Relaxed surfaces of Ra4Bi2O9 (P-1)

Miller indices refer to the conventional cell with roughly a = 6.4 Å, b = 9.0 Å, c = 11.1 Å, alpha = 112.5°, beta = 106.4°, gamma = 91.0°. A slab's termination, or an adsorbate's site, needn't be the most stable one. Unless it was free, the lattice is the bulk crystal's, which may come from another functional.

A (001) slab (8 Bi, 36 O and 16 Ra atoms), relaxed in r2SCAN with the first 34 atoms held:
60
Lattice="6.3171 0 0 -0.0925 8.9622 0 0 0 35.3765" pbc="T T F"
Ra 3.004 6.765 12.241
O 5.883 6.886 12.262
Ra 3.05 2.037 12.365
Bi 6.155 8.886 12.466
Ra 6.142 4.35 12.708
O 1.554 8.768 13.581
O 4.918 0.221 13.999
O 4.247 3.878 14.493
O 1.201 4.294 14.911
Ra 2.93 8.711 15.784
Bi 2.917 4.176 16.026
Ra 6.114 2.062 16.126
O 3.189 6.176 16.23
Ra 6.068 6.297 16.251
O 2.677 2.216 16.464
O 4.744 4.09 17.535
O 0.875 8.56 17.461
O 1.373 4.479 17.841
O 4.373 8.803 18.002
Ra 2.96 1.959 19.214
O 0.017 2.059 19.161
Bi 6.094 4.227 19.186
O 5.855 6.394 19.212
Ra 2.911 6.494 19.159
Bi 6.048 8.708 19.186
O 1.407 8.613 20.371
O 4.499 3.974 20.532
O 1.128 4.364 20.838
O 4.904 8.855 20.912
O 3.195 6.237 21.909
Ra 6.121 2.157 22.122
Ra 6.074 6.391 22.246
Bi 2.955 4.277 22.347
Ra 2.849 8.704 22.589
O 4.937 8.848 8.186
O 1.37 4.402 8.255
Ra 0.037 2.046 9.213
Ra 6.21 6.63 9.218
Bi 3.206 8.854 9.299
O 3.014 2.139 9.427
Bi 2.986 4.358 9.424
O 3.223 6.548 9.435
O 4.945 4.287 9.985
O 1.336 8.655 10.519
O 4.301 8.944 11.058
O 2.12 4.413 11.265
O 0.142 1.898 11.965
O 2.728 2.28 22.088
O 4.645 4.196 23.519
O 1.499 4.611 23.768
O 0.414 8.816 23.777
O 3.959 8.613 25.13
Bi 5.992 8.501 25.64
Ra 5.98 3.911 25.733
Ra 2.858 6.134 25.707
O 5.71 6.47 25.733
O 5.84 1.372 26.544
O 3.268 3.834 26.673
O 1.448 8.212 26.695
Ra 2.991 1.389 26.829

A (02-1) slab (12 Bi, 54 O and 24 Ra atoms), relaxed in r2SCAN with the first 42 atoms held:
90
Lattice="6.3171 0 0 0.1765 19.7639 0 0 0 29.415" pbc="T T F"
O 0.342 12.863 12.138
O 0.347 7.185 12.273
Ra 3.22 12.844 12.259
Ra 3.137 0.001 12.441
Ra 3.227 6.85 12.431
O 3.007 9.885 12.395
O 0.193 0.055 12.54
Ra 6.291 3.09 12.504
Ra 6.381 9.938 12.494
O 2.853 2.754 12.662
Ra 0.157 16.86 12.675
O 3.035 16.84 12.797
O 4.423 4.746 14.299
O 4.92 1.707 14.549
O 4.345 11.663 14.538
O 4.852 18.473 14.472
Bi 3.093 3.217 14.616
O 4.876 8.754 14.628
Bi 6.271 0.058 14.708
O 1.377 4.334 14.719
Ra 6.318 6.537 14.748
Bi 3.201 9.94 14.708
Ra 6.4 13.342 14.667
O 5.024 15.546 14.696
O 1.525 11.126 14.787
Bi 3.308 16.662 14.799
O 1.549 1.406 14.943
O 2.057 8.216 14.877
O 1.481 18.172 14.866
O 1.978 15.133 15.116
O 3.366 3.039 16.618
Ra 6.244 3.02 16.74
O 3.548 17.125 16.753
O 6.031 0.06 16.875
Ra 6.337 9.941 16.921
Ra 6.427 16.79 16.911
Ra 3.088 0.114 16.974
O 3.394 9.995 17.02
Ra 3.174 13.029 16.984
O 6.054 12.694 17.142
Ra 3.181 7.035 17.156
O 6.059 7.016 17.277
O 3.456 9.826 8.194
O 6.226 12.56 8.161
O 6.205 7.063 8.299
Ra 3.379 12.758 8.307
Ra 6.383 9.836 8.37
Ra 3.378 6.913 8.45
O 1.79 14.316 9.928
Ra 3.15 3.199 9.999
O 1.727 8.413 10.1
O 1.775 11.375 10.113
Bi 0.152 13.119 10.119
Ra 3.301 16.544 10.063
O 1.262 1.576 10.234
O 1.807 5.502 10.245
O 4.773 14.266 10.206
Bi 0.131 6.676 10.3
Bi 3.248 9.858 10.284
O 1.617 18.376 10.335
O 4.717 8.341 10.433
O 4.768 11.323 10.402
Bi 6.288 0.012 10.462
O 4.868 5.371 10.479
O 4.772 1.378 10.556
O 5.097 18.244 10.638
O 1.304 1.635 18.777
O 1.533 14.508 18.936
O 1.629 18.501 18.859
Bi 6.254 0.103 18.953
O 1.633 8.556 19.013
O 1.684 11.538 18.982
O 4.784 1.503 19.08
Bi 3.153 10.022 19.131
Bi 6.271 13.203 19.115
O 1.628 5.613 19.209
O 4.594 14.378 19.171
O 5.139 18.303 19.181
Bi 6.249 6.76 19.296
O 4.626 8.504 19.302
O 4.674 11.466 19.315
Ra 3.1 3.336 19.352
Ra 3.251 16.68 19.416
O 4.611 5.563 19.487
Ra 6.336 10.044 21.045
Ra 3.023 12.966 20.965
Ra 3.022 7.121 21.108
O 0.196 12.817 21.116
O 2.945 10.053 21.221
O 0.175 7.32 21.254

A (001) slab (16 Bi, 72 O and 32 Ra atoms), relaxed in r2SCAN with the first 70 atoms held:
120
Lattice="8.9627 0 0 0.1304 12.6336 0 0 0 35.6822" pbc="T T F"
O 1.947 6.127 12.334
O 2.012 12.443 12.334
Ra 6.799 3.243 12.547
Ra 6.864 9.56 12.547
O 6.89 0.363 12.568
O 6.955 6.68 12.568
Ra 2.071 3.246 12.671
Ra 2.136 9.562 12.671
Bi 8.887 0.07 12.772
Bi 8.952 6.387 12.772
Ra 4.352 0.13 13.013
Ra 4.417 6.447 13.013
O 8.817 4.672 13.887
O 8.882 10.989 13.887
O 0.236 1.397 14.304
O 0.301 7.713 14.304
O 3.899 2.03 14.799
O 3.965 8.347 14.799
O 4.346 5.072 15.217
O 4.411 11.389 15.217
Ra 8.746 3.297 16.09
Ra 8.811 9.613 16.09
Bi 4.211 3.357 16.332
Bi 4.276 9.674 16.332
Ra 2.064 0.181 16.432
Ra 2.129 6.498 16.432
O 6.208 3.064 16.536
O 6.273 9.381 16.536
Ra 6.299 0.184 16.557
Ra 6.364 6.501 16.557
O 2.253 3.617 16.77
O 2.318 9.934 16.77
O 4.106 1.531 17.841
O 8.616 5.353 17.766
O 4.171 7.848 17.841
O 8.681 11.67 17.766
O 4.53 4.898 18.147
O 4.595 11.214 18.147
O 8.822 1.854 18.307
O 8.888 8.17 18.307
Bi 4.229 0.179 19.492
Bi 8.71 0.179 19.492
O 6.399 0.396 19.517
Ra 1.994 3.336 19.519
Ra 6.529 3.339 19.465
O 2.124 6.279 19.467
Bi 4.294 6.496 19.492
Bi 8.775 6.496 19.492
O 6.464 6.713 19.517
Ra 2.059 9.653 19.519
Ra 6.594 9.655 19.465
O 2.189 12.595 19.467
O 8.663 4.821 20.677
O 8.728 11.138 20.677
O 3.992 1.777 20.838
O 4.058 8.094 20.838
O 4.417 5.144 21.143
O 4.482 11.461 21.143
O 8.869 1.321 21.218
O 8.934 7.638 21.218
O 6.269 3.058 22.215
O 6.335 9.375 22.215
Ra 2.159 0.174 22.428
Ra 2.224 6.491 22.428
Ra 6.393 0.177 22.552
Ra 6.459 6.494 22.552
Bi 4.312 3.318 22.653
Bi 4.377 9.635 22.653
Ra 8.739 3.378 22.895
Ra 8.805 9.695 22.895
O 8.943 10.992 8.244
O 8.91 1.601 8.348
O 8.923 7.736 8.503
O 4.456 4.923 8.572
O 4.487 11.181 8.59
Ra 2.074 12.448 9.349
Ra 6.889 12.517 9.292
Ra 2.085 6.392 9.518
Ra 6.731 6.484 9.474
Bi 8.946 9.47 9.548
Bi 8.905 3.062 9.678
Bi 4.414 3.301 9.696
O 6.664 3.098 9.772
O 2.095 3.429 9.767
O 6.633 9.365 9.794
O 2.25 9.547 9.845
Bi 4.451 9.603 9.795
O 4.295 1.342 10.051
O 4.389 7.646 10.354
O 8.726 4.884 10.629
O 8.732 11.089 11.021
O 9.034 8.153 11.332
O 0.023 1.926 11.379
O 4.45 4.067 11.584
O 4.515 10.469 11.629
O 2.296 3.571 22.503
O 2.358 9.842 22.532
O 4.274 7.954 23.879
O 8.838 12.106 23.87
O 4.231 1.764 23.971
O 8.806 5.809 24.019
O 4.569 4.777 24.126
O 4.649 11.047 24.128
O 8.861 8.581 25.449
O 8.803 2.42 25.528
O 1.911 0.42 25.569
Bi 8.8 0.354 25.717
Ra 2.348 3.418 25.699
O 6.715 0.451 25.794
Ra 2.273 10.139 25.788
Ra 6.317 3.416 25.901
Bi 8.849 6.624 25.85
Ra 6.628 10.175 26.053
Ra 4.362 6.921 26.359
O 1.709 6.137 26.501
Ra 4.27 0.363 26.552
O 7.038 6.175 26.564
O 4.391 9.336 26.943
O 8.994 11.368 26.93
O 4.274 2.763 27.102

A (101) slab (12 Bi, 54 O and 24 Ra atoms), relaxed in r2SCAN with the first 30 atoms held:
90
Lattice="8.9627 0 0 -4.5099 13.7521 0 0 0 27.9954" pbc="T T F"
O 4.163 2.931 12.529
O -2.073 9.477 12.499
O -0.395 7.044 12.696
O 1.882 8.924 12.734
Ra 4.293 0.295 12.841
O 2.011 5.135 12.77
Bi -0.159 4.965 12.908
Bi 4.322 4.965 12.908
Bi -0.076 9.419 12.851
O 3.899 12.239 12.853
Bi 8.721 0.511 12.966
O 6.634 4.796 13.047
Ra 4.352 9.635 12.976
O 0.236 11.443 12.964
O 6.763 1.007 13.083
O 0.077 2.887 13.121
O 1.755 0.454 13.318
O 4.482 7 13.288
O 4.21 4.652 14.936
O -0.211 9.028 14.859
O -0.036 5.211 15.028
Ra -2.229 7.071 14.954
Ra 2.006 7.162 15.038
Ra 2.076 2.75 15.158
Ra 6.504 2.787 15.197
O 8.615 0.326 15.327
Ra 2.064 12.127 15.317
O 4.37 0.885 15.42
Ra -2.664 12.218 15.402
O 4.281 10.262 15.497
O 4.347 7.516 7.669
O 2.451 0.061 8.027
Ra 4.329 4.914 8.01
Ra 8.841 0.366 8.129
O 6.279 0.079 8.187
Bi 4.294 9.328 8.444
Bi 4.344 0.378 8.524
O -0.193 2.921 8.514
O -0.14 11.293 8.454
O 6.812 5.123 8.605
Bi -0.108 9.272 8.581
O 2.088 9.344 8.635
O 4.382 11.339 8.567
Bi -0.164 4.939 8.7
O 1.843 5.003 8.746
O -2.273 9.267 8.709
O -0.073 7.173 8.774
O 4.328 2.363 8.977
Ra -2.258 11.498 10.324
O 4.343 8.986 10.424
Ra 1.981 11.609 10.432
O -0.214 13.372 10.384
O 0.025 9.467 10.626
Ra 1.984 2.799 10.745
Ra 6.583 2.782 10.749
Ra 2.143 7.153 10.683
Ra 6.55 7.182 10.684
O -0.27 4.75 10.793
O 4.421 5.282 10.824
O -0.109 0.784 10.883
O -0.434 2.665 17.171
O 6.848 5.044 17.151
O -0.479 12.294 17.187
O 1.967 0.77 17.343
O 1.866 4.485 17.305
O 3.67 7.873 17.292
Bi 8.735 0.559 17.442
Ra -0.294 9.572 17.409
Bi 4.289 0.592 17.464
Bi -0.104 4.975 17.459
O 0.244 6.987 17.544
Bi 4.091 9.897 17.51
O 2.119 10.488 17.496
O 6.539 0.398 17.575
Ra 4.321 5.306 17.584
O 4.524 12.256 17.643
O 4.431 2.639 17.844
O -2.83 9.764 17.789
Ra 1.952 2.668 19.371
Ra 6.746 2.724 19.37
O 4.16 0.295 19.52
O -0.167 0.909 19.49
O -0.169 4.503 19.467
Ra -2.283 12.06 19.482
Ra 2.109 7.658 19.6
O 3.951 9.761 19.647
Ra 1.771 12 19.61
Ra 6.013 8.028 19.932
O -0.291 10.396 19.938
O 4.214 6.351 20.034

A (10-2) slab (12 Bi, 54 O and 24 Ra atoms), relaxed in r2SCAN with the first 30 atoms held:
90
Lattice="8.9627 0 0 -4.7055 13.6282 0 0 0 28.3878" pbc="T T F"
O -0.488 4.6 12.54
Ra 1.911 7.146 12.668
O 4.163 8.813 12.667
O 0.077 9.403 12.735
Ra -2.324 7.058 12.756
Ra -2.459 11.473 12.922
Ra 2.076 11.433 12.958
Ra 6.646 2.22 13.124
O -0.46 13.503 13.145
O 0.159 0.464 13.213
Ra 2.411 2.132 13.212
O 4.811 4.678 13.34
O -0.107 7.159 14.627
O -2.2 9.286 14.612
O 4.37 11.616 14.832
O 4.604 2.128 15.073
Ra -0.036 4.614 15.147
Bi -0.242 9.148 15.103
O 1.946 13.497 15.055
Bi 0 0 15.23
Bi 4.481 0 15.23
O 1.755 9.498 15.175
O 2.502 4.13 15.285
Ra 4.293 9.014 15.313
O 2.311 0.131 15.405
Bi 4.499 4.48 15.357
O -0.347 11.5 15.387
O -0.112 2.012 15.628
O 6.457 4.342 15.848
O 4.364 6.47 15.833
Ra 1.556 3.154 8.118
O 3.907 3.849 8.167
O 4.268 13.146 8.212
Ra 5.948 2.383 8.433
O -0.101 5.404 8.374
Ra -2.36 7.349 8.583
O -0.256 9.254 8.61
O 4.445 9.587 8.589
Ra 1.857 7.23 8.667
Ra -2.585 11.646 8.72
Ra 2.19 11.604 8.706
O 0.065 13.619 8.707
O -0.654 2.903 9.883
O 4.122 7.242 10.228
O 6.63 5.461 10.335
Bi -0.379 4.869 10.461
O 1.693 4.879 10.505
O 2.011 9.381 10.533
Ra -0.006 0.454 10.588
Bi 4.276 9.27 10.643
Ra 4.228 4.641 10.738
Bi -0.199 9.37 10.675
O -0.389 11.452 10.71
O 2.509 0.04 10.826
Bi 4.533 0.028 10.767
O -0.061 7.248 10.77
O -2.383 9.166 10.757
O 4.763 2.066 11.046
O 4.348 11.314 10.955
O 1.819 13.357 11.072
O -0.464 8.938 17.181
O 4.676 0.189 17.343
O 4.15 13.289 17.295
Ra -2.485 11.444 17.41
Ra 2.101 2.209 17.534
Ra 6.755 2.175 17.544
O 4.227 4.005 17.539
Ra 1.959 11.434 17.466
Ra 6.613 6.597 17.638
O 0.07 4.718 17.704
Ra 2.256 6.565 17.731
O 5.096 8.884 17.782
O -0.258 11.565 19.279
O 2.434 0.012 19.356
O 6.608 4.328 19.43
O 4.43 6.358 19.377
O 2.399 8.761 19.415
O 4.195 11.106 19.435
Bi -0.26 13.622 19.422
Bi 4.422 4.295 19.554
O 2.214 4.418 19.587
O 6.434 0.048 19.656
O 4.334 2.168 19.702
O -0.049 2.45 19.7
Bi -0.045 4.448 19.69
Bi 4.381 9.104 19.654
Ra -0.29 9.022 19.994
O -0.136 6.394 20.105
Ra 4.232 13.516 20.244
O -2.905 8.889 20.686
